Relaxed structures from a DFT study of one Ga atom on free-standing monolayer 1H-MoS2 with a vacancy of one Mo and three of its S neighbours (cut from the upper face)

They can include metastable forms and reference structures, such as a clean host or a free molecule. Learned potentials proposed many of the starting structures, and made any amorphous part.

A slab (GaMo26S51, net moment 1 μB), relaxed in r2SCAN+rVV10:
78
Lattice="14.2758 8.2421 0 -14.2758 8.2421 0 0 0 17" pbc="T T F"
Ga -1.144 0.864 6.079
S -3.167 1.843 7.661
S -1.606 4.607 7.717
S 9.458 7.325 7.677
S -3.165 12.759 7.71
S 0.05 12.814 7.728
S -7.963 4.602 7.818
S -4.782 4.589 7.793
S 1.627 4.567 7.761
S 4.759 4.582 7.79
S -9.579 7.337 7.811
S -6.364 7.322 7.8
S -3.189 7.33 7.784
S 0.004 7.324 7.779
S 3.18 7.333 7.789
S 6.33 7.337 7.774
S -11.089 10.041 7.763
S -7.932 10.068 7.789
S -4.767 10.054 7.781
S -1.583 10.058 7.774
S 1.596 10.066 7.78
S 4.761 10.086 7.793
S 7.921 10.101 7.781
S -6.361 12.806 7.756
S 3.157 12.856 7.788
S -1.499 15.546 7.843
S 0.055 1.545 8.28
Mo 11.072 8.191 9.14
Mo -1.572 2.803 9.214
Mo -1.614 13.69 9.215
Mo -4.735 2.737 9.314
Mo 1.659 2.789 9.314
Mo 4.766 2.751 9.344
Mo -3.174 5.497 9.335
Mo 0.003 5.47 9.313
Mo 6.352 5.503 9.327
Mo -1.591 8.235 9.333
Mo 1.589 8.24 9.34
Mo 7.938 8.245 9.311
Mo 4.762 8.252 9.347
Mo -6.341 10.989 9.333
Mo -3.177 10.981 9.325
Mo 0 10.987 9.318
Mo 3.168 10.996 9.339
Mo -4.741 13.74 9.267
Mo 1.554 13.726 9.338
Mo -6.357 5.498 9.361
Mo 3.177 5.507 9.352
Mo -7.945 8.245 9.351
Mo -4.769 8.238 9.351
Mo -11.133 8.295 9.369
Mo 6.341 10.999 9.355
Mo 4.709 13.763 9.366
S 1.129 15.794 10.187
S 9.604 7.323 10.811
S 11.256 9.953 10.773
S -3.162 12.872 10.839
S 3.136 1.859 10.921
S -1.565 4.525 10.86
S -4.743 4.551 10.889
S 1.565 4.574 10.897
S 4.776 4.588 10.897
S 7.964 4.6 10.86
S -6.358 7.329 10.915
S -3.173 7.318 10.899
S -0.004 7.303 10.878
S 3.176 7.335 10.906
S 6.37 7.334 10.888
S -9.584 7.382 10.913
S -7.923 10.084 10.897
S -4.755 10.083 10.897
S -1.582 10.075 10.883
S 1.575 10.079 10.888
S 4.755 10.083 10.907
S 7.966 10.069 10.88
S 3.088 12.841 10.905
S 6.318 12.834 10.914
S -0.079 12.877 10.856

A slab (GaMo26S51, net moment 1 μB), relaxed in r2SCAN+rVV10:
78
Lattice="14.2758 8.2421 0 -14.2758 8.2421 0 0 0 17" pbc="T T F"
S -3.189 1.842 6.931
S 0.097 1.836 6.877
S -1.595 4.578 6.929
S 9.528 7.336 6.939
S -1.498 15.493 6.94
S -7.961 4.595 7.028
S -4.776 4.58 7.004
S 1.629 4.588 6.95
S 4.772 4.585 7.002
S -9.572 7.331 6.998
S -6.357 7.324 7.012
S -3.182 7.317 7.003
S 0.004 7.325 6.99
S 3.188 7.327 7.008
S 6.355 7.336 7.005
S -11.075 10.046 6.965
S -7.92 10.076 7.002
S -4.755 10.062 7.011
S -1.588 10.058 7.004
S 1.591 10.06 7
S 4.759 10.081 7.011
S 7.924 10.085 7.006
S -6.336 12.82 6.997
S -3.152 12.782 6.961
S 0.036 12.8 6.969
S 3.143 12.86 6.997
Mo -1.561 2.749 8.436
Mo 11.127 8.231 8.447
Ga -0.467 0.334 8.528
Mo -4.75 2.744 8.545
Mo 1.608 2.782 8.466
Mo 4.766 2.753 8.549
Mo -3.162 5.473 8.544
Mo 0.004 5.461 8.513
Mo 7.961 8.243 8.548
Mo -1.595 13.686 8.482
Mo -4.721 13.751 8.523
Mo -6.355 5.498 8.571
Mo 3.175 5.49 8.559
Mo 6.358 5.502 8.556
Mo -7.951 8.244 8.554
Mo -4.763 8.233 8.568
Mo -1.588 8.226 8.553
Mo 1.593 8.231 8.557
Mo 4.767 8.246 8.567
Mo -11.123 8.284 8.554
Mo -6.335 10.989 8.561
Mo -3.169 10.987 8.564
Mo 0 10.971 8.551
Mo 3.163 11 8.553
Mo 6.338 10.995 8.572
Mo 1.539 13.717 8.553
Mo 4.705 13.766 8.567
S 1.226 15.761 9.689
S -3.073 1.784 10.041
S 3.097 1.871 10.084
S -1.541 4.491 10.065
S 1.548 4.538 10.083
S -7.963 4.596 10.12
S -4.747 4.566 10.11
S 4.771 4.577 10.114
S 7.964 4.598 10.096
S -6.363 7.33 10.122
S -3.165 7.298 10.112
S 0 7.287 10.091
S 3.176 7.316 10.119
S 6.374 7.332 10.113
S 9.622 7.337 10.071
S -9.59 7.384 10.112
S -7.934 10.079 10.11
S -4.753 10.072 10.123
S -1.58 10.057 10.115
S 1.584 10.066 10.109
S 4.748 10.084 10.122
S 7.951 10.07 10.111
S -0.063 12.846 10.095
S 3.089 12.848 10.113
S -3.155 12.865 10.094

A slab (GaMo26S51, net moment 1 μB), relaxed in r2SCAN+rVV10:
78
Lattice="14.2758 8.2421 0 -14.2758 8.2421 0 0 0 17" pbc="T T F"
S -3.208 1.86 6.898
S -1.61 4.59 6.943
S 9.488 7.337 6.906
S -3.145 12.777 6.923
S 0.051 12.791 6.944
S -1.596 15.52 6.859
S -7.952 4.596 7.045
S -4.777 4.588 7.023
S 1.642 4.582 6.966
S 4.772 4.587 7.002
S -9.572 7.315 7.011
S -6.361 7.321 7.024
S -3.182 7.323 7.009
S 0.011 7.318 7.002
S 3.191 7.337 7.016
S 6.343 7.344 7.003
S -11.067 10.029 6.971
S -7.922 10.069 6.995
S -4.754 10.058 6.999
S -1.574 10.053 6.993
S 1.607 10.063 7.008
S 4.764 10.093 7.03
S 7.925 10.1 7.013
S -6.343 12.816 6.978
S 3.167 12.855 7.006
S 0.066 1.716 7.176
Ga 0.481 15.961 7.695
Mo -1.593 2.757 8.422
Mo 11.098 8.237 8.379
Mo -1.575 13.705 8.43
Mo -4.736 2.742 8.55
Mo 1.656 2.782 8.486
Mo 0.01 5.456 8.529
Mo 6.363 5.505 8.547
Mo 7.955 8.244 8.54
Mo -11.145 8.262 8.545
Mo -9.501 10.991 8.547
Mo -6.332 10.99 8.547
Mo -3.161 10.991 8.539
Mo 0.009 10.981 8.541
Mo -4.718 13.749 8.488
Mo 1.56 13.739 8.527
Mo -6.353 5.5 8.589
Mo -3.165 5.49 8.562
Mo 3.185 5.501 8.568
Mo -7.959 8.246 8.562
Mo -4.762 8.242 8.571
Mo -1.585 8.23 8.556
Mo 1.597 8.237 8.567
Mo 4.77 8.252 8.578
Mo 3.167 11.012 8.575
Mo 6.346 11 8.589
Mo 4.712 13.762 8.589
S -13.01 7.531 9.935
S 9.629 7.333 10.033
S 11.254 9.972 10.012
S -3.128 12.884 10.048
S 3.133 1.853 10.098
S -1.553 4.495 10.068
S 1.573 4.545 10.099
S -7.952 4.596 10.141
S -4.74 4.562 10.123
S 4.784 4.58 10.109
S -6.364 7.342 10.131
S -3.167 7.317 10.121
S 0.001 7.289 10.098
S 3.181 7.326 10.13
S 6.382 7.331 10.112
S -9.601 7.379 10.123
S -7.926 10.084 10.109
S -4.744 10.091 10.111
S -1.579 10.074 10.102
S 1.579 10.079 10.118
S 4.754 10.087 10.138
S 7.966 10.064 10.116
S -6.296 12.844 10.076
S -0.049 12.874 10.066
S 3.1 12.868 10.14

A slab (GaMo26S51, net moment 1 μB), relaxed in r2SCAN+rVV10:
78
Lattice="14.2758 8.2421 0 -14.2758 8.2421 0 0 0 17" pbc="T T F"
S 0.033 2.028 6.761
S -1.736 15.442 6.767
S -3.233 1.866 6.962
S -1.616 4.63 6.997
S 1.636 4.637 7.011
S 9.459 7.327 6.997
S -11.04 10.106 6.998
S -3.198 12.749 7.012
S 0.004 12.749 6.998
S -7.934 4.581 7.112
S -4.774 4.591 7.089
S 4.781 4.579 7.108
S -9.471 7.348 7.051
S -6.323 7.327 7.119
S -3.173 7.336 7.115
S 0.008 7.346 7.096
S 3.187 7.334 7.121
S 6.336 7.322 7.115
S -7.91 10.075 7.123
S -4.759 10.057 7.121
S -1.576 10.054 7.108
S 1.595 10.054 7.123
S 4.769 10.054 7.119
S 7.913 10.081 7.089
S -6.358 12.804 7.096
S 3.177 12.769 7.051
S -12.921 7.459 7.653
Ga -0.567 0.333 8.212
Mo -1.573 2.767 8.447
Mo 1.587 2.774 8.448
Mo 11.094 8.222 8.448
Mo -1.609 13.721 8.449
Mo -4.752 2.743 8.613
Mo -9.552 5.514 8.633
Mo -3.163 5.48 8.638
Mo 0.002 5.467 8.591
Mo 7.949 8.241 8.639
Mo -11.016 8.296 8.555
Mo 1.583 13.634 8.555
Mo -4.733 13.749 8.592
Mo 4.753 2.749 8.652
Mo -6.34 5.496 8.667
Mo 3.176 5.487 8.653
Mo 6.356 5.494 8.669
Mo -7.911 8.234 8.673
Mo -4.748 8.237 8.686
Mo -1.58 8.232 8.669
Mo 1.591 8.23 8.675
Mo 4.769 8.235 8.686
Mo -6.332 10.991 8.675
Mo -3.165 10.99 8.654
Mo -0.004 10.993 8.653
Mo 3.19 10.976 8.673
Mo 6.346 10.984 8.667
S -3.051 1.762 10.066
S 3.015 1.801 10.125
S -1.538 4.466 10.125
S 1.543 4.483 10.128
S 9.639 7.342 10.126
S -3.111 12.905 10.129
S -0.052 12.971 10.126
S -4.736 4.55 10.201
S -7.958 4.594 10.201
S 4.756 4.569 10.217
S -9.565 7.347 10.193
S -6.337 7.318 10.239
S -3.152 7.292 10.225
S 0.002 7.271 10.2
S 3.172 7.301 10.233
S 6.384 7.325 10.225
S -7.94 10.075 10.22
S -4.738 10.086 10.233
S -1.579 10.08 10.218
S 1.581 10.08 10.22
S 4.77 10.07 10.239
S 7.968 10.069 10.201
S -6.296 12.847 10.2
S 3.131 12.852 10.193

A slab (GaMo26S51, net moment 1 μB), relaxed in r2SCAN+rVV10:
78
Lattice="14.2758 8.2421 0 -14.2758 8.2421 0 0 0 17" pbc="T T F"
S -3.151 1.846 6.399
S -1.581 4.604 6.435
S 9.49 7.363 6.415
S -3.19 12.785 6.412
S -7.927 4.62 6.541
S -4.748 4.595 6.515
S 1.645 4.572 6.481
S 4.771 4.607 6.508
S 7.915 4.589 6.467
S -6.337 7.336 6.517
S -3.16 7.35 6.496
S 0.025 7.347 6.493
S -9.549 7.357 6.532
S 3.195 7.362 6.505
S 6.352 7.368 6.498
S -11.074 10.058 6.488
S -7.917 10.091 6.505
S -4.747 10.073 6.494
S -1.557 10.099 6.485
S 1.607 10.112 6.502
S 4.784 10.115 6.517
S 7.951 10.119 6.51
S 0.099 12.896 6.464
S 3.201 12.89 6.508
S -1.485 15.58 6.516
S 0.081 1.501 7.036
Mo -1.555 2.776 7.919
Mo 11.13 8.204 7.878
Mo -1.651 13.765 7.885
Mo -4.702 2.745 8.044
Mo 1.664 2.791 8.036
Mo -3.144 5.513 8.049
Mo 0.025 5.484 8.025
Mo 6.362 5.527 8.046
Mo 9.527 5.519 7.984
Mo -1.567 8.265 8.046
Mo 7.957 8.271 8.044
Mo -6.324 11.013 8.045
Mo -3.153 11.003 8.035
Mo 0.007 11.04 8.036
Mo 4.783 2.776 8.065
Mo -9.525 5.543 8.092
Mo -6.323 5.514 8.083
Mo 3.192 5.533 8.068
Mo -11.103 8.314 8.095
Mo -7.917 8.268 8.067
Mo -4.742 8.256 8.063
Mo 1.605 8.273 8.055
Mo 4.777 8.277 8.067
Mo 3.19 11.03 8.061
Mo 6.369 11.021 8.083
Mo 1.632 13.772 8.083
S -13.072 7.562 9.026
S -2.985 1.723 9.515
S 9.614 7.338 9.538
S -3.166 12.899 9.546
S 3.158 1.884 9.643
S -1.539 4.524 9.56
S -7.919 4.613 9.641
S -4.706 4.573 9.611
S 1.583 4.59 9.609
S 4.787 4.615 9.615
S 7.966 4.619 9.58
S -3.143 7.339 9.61
S 0.016 7.324 9.588
S -9.545 7.408 9.635
S -6.327 7.351 9.631
S 3.186 7.364 9.622
S 6.379 7.356 9.61
S -7.901 10.108 9.613
S -4.733 10.102 9.604
S -1.56 10.107 9.597
S 1.582 10.119 9.601
S 4.772 10.107 9.629
S 7.988 10.092 9.611
S 3.142 12.859 9.639
S -0.078 12.967 9.558
Ga -1.853 15.005 10.601

A slab (GaMo26S51, net moment 1 μB), relaxed in r2SCAN+rVV10:
78
Lattice="14.2758 8.2421 0 -14.2758 8.2421 0 0 0 17" pbc="T T F"
Ga -13.311 7.684 6.481
S -3.207 1.851 7.258
S -1.613 4.583 7.306
S 1.63 4.574 7.345
S 9.5 7.347 7.307
S -3.146 12.785 7.346
S -7.966 4.599 7.415
S -4.788 4.584 7.383
S 4.76 4.58 7.386
S 7.932 4.58 7.369
S -9.585 7.32 7.409
S -6.369 7.322 7.394
S -3.19 7.329 7.373
S -0.001 7.325 7.368
S 3.179 7.339 7.382
S 6.334 7.34 7.373
S -11.1 10.011 7.377
S -7.938 10.073 7.385
S -4.767 10.062 7.382
S -1.587 10.072 7.385
S 1.583 10.08 7.385
S 4.75 10.097 7.394
S 7.911 10.097 7.384
S 0.055 12.85 7.377
S 3.144 12.883 7.408
S 0.093 1.577 7.772
S -1.319 15.618 7.779
Mo -1.613 2.74 8.781
Mo 11.094 8.269 8.782
Mo -4.745 2.739 8.915
Mo 4.757 2.748 8.941
Mo 1.639 2.799 8.896
Mo -3.176 5.489 8.919
Mo 0.001 5.461 8.894
Mo 3.175 5.51 8.942
Mo 6.349 5.507 8.927
Mo 9.547 5.511 8.896
Mo -7.954 8.247 8.945
Mo -4.77 8.236 8.943
Mo -1.595 8.232 8.926
Mo 1.585 8.241 8.933
Mo 7.933 8.248 8.919
Mo 4.758 8.256 8.943
Mo -6.344 10.99 8.934
Mo -3.184 10.98 8.942
Mo -0.001 10.991 8.941
Mo 3.157 11.007 8.944
Mo -1.604 13.665 8.898
Mo -9.557 5.518 8.973
Mo -6.36 5.497 8.956
Mo -11.144 8.245 8.987
Mo 6.335 11.002 8.956
Mo 1.563 13.77 8.986
S -13.01 7.512 10.138
S -3.032 1.75 10.411
S -1.566 4.492 10.419
S 9.601 7.352 10.421
S 3.113 1.864 10.509
S -7.948 4.589 10.518
S -4.745 4.561 10.484
S 1.559 4.578 10.485
S 4.768 4.588 10.49
S 7.957 4.604 10.465
S -6.361 7.331 10.505
S -3.172 7.307 10.488
S -0.009 7.291 10.464
S 3.171 7.336 10.499
S 6.36 7.336 10.488
S -9.567 7.374 10.519
S -7.934 10.085 10.494
S -4.768 10.07 10.499
S -1.589 10.061 10.49
S 1.575 10.071 10.493
S 4.746 10.085 10.505
S 7.953 10.071 10.484
S -3.185 12.845 10.486
S 3.106 12.841 10.518
S -0.056 12.855 10.51
